Relaxed structures from a DFT study of C on Si's site at the 90° Shockley partial in Si (Fd-3m)

They can include metastable forms and reference structures, such as a clean host or a free molecule. Learned potentials proposed many of the starting structures, and made any amorphous part.

The defect in the dipole's cell (CSi575, charge -2), relaxed in r2SCAN:
576
Lattice="18.8433 -18.9121 -0.0004 21.0148 18.9121 -0.0003 0 0 15.3992" pbc="T T T"
Si 16.453 -12.993 0.043
Si 23.091 -12.979 0.042
Si 18.669 -12.202 0.036
Si 25.266 -12.138 0.035
Si 11.925 -9.86 0.03
Si 7.473 -6.658 0.049
Si 9.704 -5.789 0.044
Si 30.714 5.786 0.039
Si 32.942 6.652 0.046
Si 26.254 9.056 0
Si 28.493 9.854 0.03
Si 15.152 12.172 0.034
Si 21.747 12.214 0.038
Si 17.327 13.006 0.043
Si 23.964 13 0.046
Si 21.011 -16.147 0.096
Si 16.555 -15.35 0.083
Si 9.695 -3.372 0.066
C 31.75 -2.923 0.137
Si 5.06 -2.749 0.104
Si 35.362 2.752 0.098
Si 8.648 2.894 0.126
Si 30.712 3.369 0.059
Si 4.344 3.577 0.097
Si 17.24 15.359 0.098
Si 23.861 15.36 0.087
Si 19.416 16.166 0.095
Si 4.737 -0.391 0.249
Si 37.952 -0.389 0.173
Si 2.483 0.406 0.182
Si 35.703 0.403 0.237
Si 31.404 -0.963 0.436
Si 9.095 0.615 0.524
Si 29.132 -0.66 1.425
Si 11.363 0.622 1.435
Si 32.693 -3.547 1.748
Si 15.752 -0.396 1.698
Si 24.68 0.407 1.706
Si 26.373 -5.923 1.847
Si 26.467 -3.593 1.788
Si 13.151 -3.476 1.825
Si 19.904 -3.539 1.831
Si 28.696 -2.925 1.774
Si 15.451 -2.742 1.822
Si 22.141 -2.73 1.821
Si 22.417 -0.381 1.764
Si 18.009 0.397 1.759
Si 18.288 2.747 1.819
Si 24.974 2.752 1.824
Si 11.778 2.907 1.786
Si 27.271 3.479 1.831
Si 13.993 3.594 1.806
Si 20.524 3.554 1.83
Si 14.054 5.933 1.846
Si 15.285 -9.852 1.927
Si 21.947 -9.841 1.916
Si 28.52 -9.793 1.866
Si 17.518 -9.061 1.916
Si 24.144 -9.032 1.906
Si 30.736 -6.792 1.859
Si 17.556 -6.696 1.876
Si 24.166 -6.689 1.866
Si 13.083 -5.857 1.879
Si 19.788 -5.899 1.869
Si 32.877 -5.901 1.914
Si 20.631 5.913 1.868
Si 27.337 5.858 1.882
Si 16.257 6.711 1.868
Si 22.863 6.703 1.877
Si 9.686 6.802 1.86
Si 16.274 9.057 1.907
Si 22.896 9.066 1.917
Si 11.903 9.806 1.867
Si 25.129 9.848 1.929
Si 18.472 9.859 1.917
Si 17.693 -16.142 2.016
Si 19.891 -15.349 2.013
Si 13.077 -13.048 1.974
Si 19.786 -12.993 1.966
Si 15.304 -12.227 1.962
Si 21.983 -12.195 1.96
Si 10.811 -9.031 1.956
Si 10.825 -6.625 1.958
Si 6.316 -5.887 1.98
Si 6.241 -3.514 2.017
Si 34.891 -2.762 1.969
Si 8.464 -2.649 2.027
Si 31.936 2.571 1.979
Si 5.438 2.77 2.033
Si 34.153 3.482 2.001
Si 7.567 3.662 2.038
Si 7.508 5.994 1.966
Si 29.596 6.619 1.955
Si 29.609 9.026 1.956
Si 18.431 12.213 1.959
Si 25.103 12.219 1.965
Si 20.63 13.006 1.968
Si 20.523 15.362 2.013
Si 22.722 16.154 2.022
Si 1.409 -0.396 2.101
Si 39.016 0.411 2.096
Si 34.628 -0.411 2.174
Si 5.804 0.421 2.199
Si 32.317 0.201 2.28
Si 8.086 -0.31 2.385
Si 12.382 -0.306 3.43
Si 28.067 0.289 3.411
Si 25.766 -0.395 3.602
Si 14.675 0.402 3.6
Si 23.225 -3.525 3.741
Si 25.456 -2.738 3.713
Si 12.028 -2.649 3.744
Si 19.086 -0.394 3.691
Si 21.337 0.415 3.693
Si 28.4 2.636 3.737
Si 15.002 2.747 3.723
Si 17.222 3.543 3.748
Si 10.775 3.758 3.736
Si 18.636 -9.844 3.845
Si 25.224 -9.822 3.837
Si 14.163 -9.055 3.847
Si 20.851 -9.046 3.836
Si 27.421 -9.047 3.795
Si 14.196 -6.673 3.808
Si 20.886 -6.687 3.797
Si 27.424 -6.728 3.778
Si 29.643 -6.053 3.775
Si 16.45 -5.903 3.796
Si 23.101 -5.881 3.787
Si 29.643 -3.749 3.752
Si 16.556 -3.54 3.753
Si 18.815 -2.747 3.752
Si 21.61 2.764 3.753
Si 23.871 3.551 3.754
Si 17.323 5.902 3.788
Si 23.971 5.913 3.798
Si 10.78 6.065 3.774
Si 13 6.743 3.774
Si 19.538 6.703 3.798
Si 26.224 6.676 3.81
Si 12.999 9.064 3.794
Si 19.566 9.062 3.837
Si 15.179 9.88 3.817
Si 21.782 9.854 3.847
Si 15.134 12.23 3.85
Si 21.006 -16.152 3.947
Si 16.545 -15.354 3.931
Si 16.451 -12.995 3.892
Si 23.082 -12.99 3.892
Si 18.667 -12.204 3.885
Si 25.255 -12.156 3.885
Si 11.926 -9.86 3.878
Si 7.473 -6.658 3.9
Si 9.704 -5.79 3.895
Si 9.694 -3.373 3.917
Si 31.772 -2.882 3.865
Si 35.348 2.748 3.941
Si 30.731 3.337 3.887
Si 4.339 3.569 3.947
Si 30.72 5.763 3.881
Si 32.944 6.65 3.892
Si 26.253 9.056 3.85
Si 28.493 9.854 3.88
Si 21.745 12.215 3.887
Si 17.323 13.011 3.884
Si 23.962 13 3.896
Si 17.168 15.357 3.905
Si 23.861 15.36 3.939
Si 19.363 16.161 3.922
Si 5.06 -2.749 3.955
Si 37.937 -0.391 4.021
Si 2.481 0.403 4.032
Si 8.648 2.896 3.976
Si 4.735 -0.392 4.099
Si 35.683 0.396 4.085
Si 31.318 -0.618 4.322
Si 9.095 0.617 4.374
Si 29.065 -0.61 5.292
Si 11.363 0.623 5.285
Si 15.751 -0.398 5.548
Si 24.677 0.403 5.549
Si 22.418 -0.378 5.608
Si 18.011 0.399 5.612
Si 11.778 2.908 5.636
Si 28.518 -9.796 5.718
Si 30.732 -6.784 5.714
Si 17.559 -6.692 5.725
Si 24.164 -6.689 5.718
Si 13.083 -5.859 5.729
Si 19.792 -5.897 5.717
Si 26.369 -5.92 5.699
Si 26.44 -3.581 5.662
Si 13.152 -3.478 5.677
Si 19.911 -3.537 5.677
Si 28.652 -2.89 5.651
Si 15.453 -2.743 5.673
Si 22.151 -2.729 5.664
Si 24.974 2.747 5.672
Si 18.289 2.751 5.671
Si 27.277 3.471 5.669
Si 13.993 3.596 5.655
Si 20.523 3.555 5.682
Si 14.053 5.936 5.695
Si 20.63 5.914 5.72
Si 27.338 5.852 5.725
Si 16.252 6.726 5.71
Si 22.864 6.704 5.728
Si 9.686 6.799 5.712
Si 16.264 9.078 5.743
Si 11.901 9.812 5.718
Si 13.086 -13.028 5.824
Si 19.783 -12.995 5.817
Si 15.313 -12.215 5.812
Si 21.98 -12.198 5.81
Si 15.291 -9.844 5.776
Si 21.944 -9.843 5.767
Si 17.523 -9.056 5.766
Si 10.812 -9.034 5.804
Si 24.14 -9.034 5.757
Si 10.826 -6.628 5.807
Si 32.905 -5.961 5.808
Si 6.314 -5.887 5.83
Si 32.839 -3.633 5.833
Si 7.507 5.992 5.817
Si 29.598 6.609 5.796
Si 29.609 9.019 5.802
Si 22.894 9.067 5.768
Si 25.127 9.849 5.779
Si 18.467 9.863 5.763
Si 18.424 12.216 5.805
Si 25.1 12.22 5.816
Si 20.623 13.008 5.814
Si 20.495 15.363 5.847
Si 17.687 -16.145 5.864
Si 19.886 -15.352 5.862
Si 6.237 -3.514 5.87
Si 34.971 -2.759 5.871
Si 8.461 -2.649 5.878
Si 1.405 -0.399 5.949
Si 39.011 0.407 5.943
Si 31.954 2.64 5.859
Si 5.437 2.768 5.883
Si 34.172 3.511 5.856
Si 7.567 3.66 5.889
Si 22.702 16.151 5.862
Si 34.617 -0.411 6.033
Si 5.803 0.42 6.048
Si 8.084 -0.309 6.234
Si 32.332 0.301 6.19
Si 12.383 -0.305 7.278
Si 28.035 0.311 7.282
Si 14.675 0.405 7.449
Si 19.091 -0.399 7.543
Si 25.748 -0.387 7.457
Si 21.342 0.41 7.542
Si 27.42 -9.046 7.645
Si 20.885 -6.686 7.649
Si 27.423 -6.725 7.629
Si 29.641 -6.047 7.63
Si 16.452 -5.904 7.646
Si 23.1 -5.879 7.639
Si 29.651 -3.743 7.6
Si 16.561 -3.541 7.603
Si 23.208 -3.522 7.6
Si 18.826 -2.75 7.604
Si 25.43 -2.732 7.58
Si 12.027 -2.648 7.592
Si 28.392 2.65 7.593
Si 15.002 2.75 7.573
Si 21.614 2.762 7.601
Si 23.873 3.548 7.603
Si 17.22 3.555 7.596
Si 10.775 3.757 7.586
Si 17.317 5.918 7.636
Si 23.972 5.91 7.646
Si 10.78 6.063 7.626
Si 12.998 6.743 7.626
Si 19.535 6.708 7.647
Si 12.997 9.064 7.647
Si 16.453 -12.992 7.743
Si 23.081 -12.991 7.742
Si 18.668 -12.203 7.736
Si 25.254 -12.157 7.735
Si 11.926 -9.858 7.729
Si 18.636 -9.842 7.696
Si 25.223 -9.822 7.688
Si 14.166 -9.053 7.698
Si 20.851 -9.045 7.688
Si 7.474 -6.662 7.747
Si 14.198 -6.672 7.658
Si 9.704 -5.791 7.744
Si 30.716 5.784 7.739
Si 26.228 6.672 7.656
Si 32.945 6.655 7.745
Si 19.56 9.067 7.687
Si 26.255 9.054 7.698
Si 28.495 9.848 7.728
Si 15.19 9.853 7.686
Si 21.777 9.858 7.697
Si 15.154 12.188 7.735
Si 21.738 12.218 7.737
Si 17.331 13.005 7.742
Si 23.956 13.001 7.746
Si 21.003 -16.153 7.796
Si 16.549 -15.352 7.784
Si 9.696 -3.373 7.765
Si 31.778 -2.884 7.823
Si 5.046 -2.75 7.804
Si 35.353 2.754 7.797
Si 8.648 2.895 7.826
Si 30.725 3.367 7.754
Si 4.337 3.568 7.797
Si 17.221 15.354 7.794
Si 23.84 15.359 7.788
Si 19.397 16.161 7.795
Si 4.733 -0.392 7.949
Si 37.941 -0.392 7.873
Si 2.477 0.4 7.881
Si 35.688 0.399 7.934
Si 31.324 -0.605 8.191
Si 9.096 0.616 8.223
Si 29.066 -0.602 9.139
Si 11.363 0.623 9.135
Si 15.754 -0.395 9.397
Si 24.676 0.406 9.407
Si 26.444 -3.575 9.515
Si 13.153 -3.476 9.524
Si 19.915 -3.538 9.537
Si 28.658 -2.886 9.502
Si 15.454 -2.741 9.52
Si 22.155 -2.731 9.532
Si 22.416 -0.382 9.466
Si 18.011 0.399 9.458
Si 18.288 2.75 9.515
Si 24.976 2.752 9.524
Si 11.778 2.908 9.486
Si 27.274 3.48 9.527
Si 13.993 3.596 9.506
Si 20.524 3.554 9.528
Si 14.054 5.936 9.546
Si 15.291 -9.843 9.628
Si 21.946 -9.84 9.618
Si 28.518 -9.794 9.568
Si 17.523 -9.056 9.617
Si 24.142 -9.031 9.608
Si 30.731 -6.778 9.571
Si 17.56 -6.692 9.577
Si 24.167 -6.686 9.57
Si 13.084 -5.857 9.578
Si 19.793 -5.897 9.571
Si 26.373 -5.914 9.551
Si 20.631 5.914 9.566
Si 27.338 5.859 9.58
Si 16.253 6.726 9.572
Si 22.863 6.703 9.575
Si 9.686 6.801 9.562
Si 16.264 9.077 9.62
Si 22.894 9.067 9.615
Si 11.901 9.817 9.57
Si 25.128 9.848 9.626
Si 18.467 9.862 9.621
Si 17.689 -16.144 9.718
Si 19.887 -15.351 9.713
Si 13.088 -13.025 9.677
Si 19.784 -12.994 9.667
Si 15.314 -12.214 9.663
Si 21.982 -12.196 9.661
Si 10.812 -9.032 9.656
Si 10.826 -6.625 9.658
Si 32.907 -5.964 9.675
Si 6.314 -5.888 9.677
Si 6.237 -3.515 9.713
Si 34.972 -2.76 9.737
Si 8.462 -2.649 9.724
Si 31.954 2.649 9.717
Si 5.437 2.769 9.732
Si 34.174 3.515 9.711
Si 7.567 3.661 9.738
Si 7.507 5.993 9.667
Si 29.599 6.614 9.658
Si 29.61 9.022 9.656
Si 18.423 12.216 9.666
Si 25.1 12.219 9.663
Si 20.623 13.008 9.672
Si 20.493 15.362 9.729
Si 22.701 16.15 9.728
Si 32.841 -3.638 9.784
Si 1.405 -0.398 9.801
Si 39.012 0.408 9.796
Si 34.625 -0.41 9.882
Si 5.804 0.421 9.897
Si 32.347 0.313 10.049
Si 8.085 -0.31 10.083
Si 12.383 -0.306 11.129
Si 28.047 0.313 11.134
Si 25.758 -0.39 11.31
Si 14.675 0.402 11.299
Si 12.027 -2.649 11.441
Si 19.089 -0.394 11.392
Si 21.34 0.415 11.397
Si 15.002 2.747 11.421
Si 28.397 2.653 11.444
Si 17.222 3.543 11.444
Si 10.775 3.758 11.437
Si 18.638 -9.842 11.547
Si 25.227 -9.818 11.538
Si 14.164 -9.054 11.548
Si 20.854 -9.044 11.539
Si 27.423 -9.04 11.496
Si 14.196 -6.672 11.508
Si 20.889 -6.685 11.5
Si 27.429 -6.719 11.481
Si 29.645 -6.035 11.488
Si 16.45 -5.902 11.496
Si 23.106 -5.878 11.493
Si 29.653 -3.728 11.46
Si 16.556 -3.54 11.453
Si 23.236 -3.522 11.465
Si 18.816 -2.746 11.452
Si 25.472 -2.734 11.455
Si 21.611 2.764 11.452
Si 23.872 3.551 11.453
Si 17.323 5.901 11.485
Si 23.971 5.913 11.496
Si 10.78 6.065 11.476
Si 13 6.743 11.475
Si 19.539 6.703 11.497
Si 26.225 6.675 11.509
Si 12.999 9.065 11.496
Si 19.566 9.062 11.537
Si 26.253 9.056 11.548
Si 21.782 9.854 11.546
Si 21.008 -16.151 11.645
Si 16.548 -15.352 11.636
Si 16.453 -12.992 11.593
Si 23.084 -12.988 11.592
Si 18.669 -12.203 11.587
Si 25.257 -12.153 11.586
Si 11.926 -9.858 11.58
Si 7.473 -6.658 11.597
Si 9.703 -5.79 11.594
Si 9.694 -3.373 11.613
Si 30.73 3.349 11.622
Si 4.34 3.571 11.646
Si 30.718 5.772 11.598
Si 32.944 6.653 11.597
Si 15.18 9.879 11.557
Si 28.493 9.854 11.578
Si 15.133 12.229 11.626
Si 21.745 12.214 11.587
Si 17.321 13.009 11.601
Si 23.962 13 11.595
Si 23.861 15.359 11.636
Si 5.06 -2.749 11.651
Si 37.942 -0.39 11.728
Si 2.482 0.403 11.729
Si 35.351 2.751 11.651
Si 8.648 2.896 11.675
Si 17.164 15.353 11.686
Si 19.36 16.159 11.671
Si 31.775 -2.886 11.78
Si 4.736 -0.392 11.797
Si 35.692 0.399 11.786
Si 31.337 -0.596 12.037
Si 9.095 0.616 12.073
Si 29.085 -0.592 12.993
Si 11.363 0.621 12.984
Si 15.75 -0.398 13.247
Si 22.423 -0.377 13.315
Si 18.011 0.398 13.31
Si 24.686 0.406 13.263
Si 11.778 2.906 13.335
Si 28.522 -9.791 13.418
Si 30.738 -6.785 13.421
Si 17.557 -6.694 13.426
Si 24.177 -6.678 13.422
Si 13.082 -5.859 13.429
Si 19.79 -5.896 13.418
Si 26.385 -5.903 13.404
Si 26.511 -3.566 13.397
Si 13.15 -3.478 13.375
Si 19.905 -3.537 13.38
Si 28.753 -2.877 13.413
Si 15.449 -2.743 13.371
Si 22.144 -2.728 13.372
Si 18.29 2.749 13.367
Si 24.972 2.752 13.374
Si 27.273 3.477 13.377
Si 13.993 3.593 13.354
Si 20.523 3.555 13.381
Si 14.054 5.932 13.394
Si 20.632 5.913 13.418
Si 27.337 5.858 13.429
Si 16.258 6.709 13.414
Si 22.865 6.704 13.426
Si 9.687 6.803 13.413
Si 11.904 9.812 13.419
Si 13.079 -13.041 13.527
Si 19.788 -12.991 13.517
Si 15.308 -12.222 13.512
Si 21.986 -12.192 13.511
Si 15.288 -9.849 13.477
Si 21.952 -9.836 13.469
Si 17.519 -9.059 13.466
Si 10.811 -9.032 13.506
Si 24.149 -9.024 13.459
Si 10.825 -6.626 13.507
Si 6.316 -5.886 13.528
Si 7.509 5.995 13.517
Si 29.593 6.621 13.504
Si 29.607 9.026 13.505
Si 16.275 9.055 13.455
Si 22.896 9.066 13.466
Si 25.128 9.848 13.478
Si 18.473 9.858 13.467
Si 18.431 12.212 13.514
Si 25.103 12.22 13.514
Si 20.63 13.006 13.519
Si 17.695 -16.14 13.566
Si 19.892 -15.348 13.562
Si 32.875 -5.888 13.573
Si 6.241 -3.513 13.565
Si 34.887 -2.766 13.646
Si 8.463 -2.649 13.575
Si 1.412 -0.396 13.649
Si 39.02 0.412 13.644
Si 31.946 2.595 13.599
Si 5.439 2.77 13.582
Si 34.163 3.493 13.567
Si 7.568 3.662 13.588
Si 20.523 15.362 13.562
Si 22.723 16.154 13.567
Si 34.637 -0.41 13.738
Si 5.803 0.421 13.747
Si 32.686 -3.538 13.883
Si 8.085 -0.309 13.932
Si 32.351 0.234 13.933
Si 12.382 -0.306 14.977
Si 28.075 0.307 14.999
Si 14.674 0.404 15.149
Si 19.088 -0.398 15.242
Si 25.775 -0.385 15.166
Si 21.34 0.412 15.243
Si 27.449 -9.005 15.344
Si 20.884 -6.684 15.347
Si 27.469 -6.67 15.329
Si 29.702 -5.972 15.33
Si 16.448 -5.905 15.346
Si 23.1 -5.877 15.338
Si 29.945 -3.644 15.345
Si 16.554 -3.542 15.302
Si 23.213 -3.52 15.299
Si 18.815 -2.748 15.302
Si 25.438 -2.73 15.279
Si 12.027 -2.649 15.292
Si 15.002 2.748 15.272
Si 28.387 2.65 15.3
Si 21.613 2.764 15.301
Si 17.223 3.545 15.296
Si 23.871 3.551 15.305
Si 10.775 3.755 15.285
Si 17.324 5.903 15.336
Si 23.971 5.913 15.347
Si 10.78 6.061 15.324
Si 12.999 6.737 15.324
Si 19.538 6.703 15.347
Si 13.001 9.057 15.344
Si 18.636 -9.842 15.396
Si 25.247 -9.797 15.387
Si 14.163 -9.055 15.397
Si 20.851 -9.044 15.387
Si 14.196 -6.673 15.358
Si 26.226 6.675 15.359
Si 19.567 9.062 15.387
Si 15.194 9.839 15.385
Si 21.783 9.854 15.396
